Relaxed crystal structures

Cs3NaPb4 (Cmcm), relaxed in PBE:
{"group": "Cmcm", "cell": {"a": 7.41, "b": 17.788, "c": 11.384}, "sites": [["Cs", "4c", 0, 0.2366, 0.25], ["Cs", "8f", 0, 0.3874, 0.554], ["Na", "4a", 0, 0, 0], ["Pb", "8f", 0, 0.1713, 0.6143], ["Pb", "8g", 0.2228, 0.9524, 0.25]]}

Cs2PdI6 (Fm-3m), relaxed in PBE:
{"group": "Fm-3m", "cell": {"a": 11.705}, "sites": [["Cs", "8c", 0.25, 0.25, 0.25], ["Pd", "4a", 0, 0, 0], ["I", "24e", 0.2328, 0, 0]]}

Cs2TiBi2 (Ibam), relaxed in PBE:
{"group": "Ibam", "cell": {"a": 8.356, "b": 15.919, "c": 7.253}, "sites": [["Cs", "8j", 0.1606, 0.3516, 0], ["Ti", "4a", 0, 0, 0.25], ["Bi", "8j", 0.1692, 0.0984, 0]]}

Cs2NaAlBi2 (Ibam), relaxed in PBE:
{"group": "Ibam", "cell": {"a": 7.596, "b": 17.558, "c": 7.36}, "sites": [["Cs", "8j", 0.2352, 0.3323, 0], ["Al", "4a", 0, 0, 0.25], ["Na", "4b", 0.5, 0, 0.25], ["Bi", "8j", 0.2054, 0.0889, 0]]}

Cs2NaGaSb2 (Ibam), relaxed in PBE:
{"group": "Ibam", "cell": {"a": 7.479, "b": 17.127, "c": 7.268}, "sites": [["Cs", "8j", 0.2389, 0.3324, 0], ["Ga", "4a", 0, 0, 0.25], ["Na", "4b", 0.5, 0, 0.25], ["Sb", "8j", 0.2039, 0.0866, 0]]}
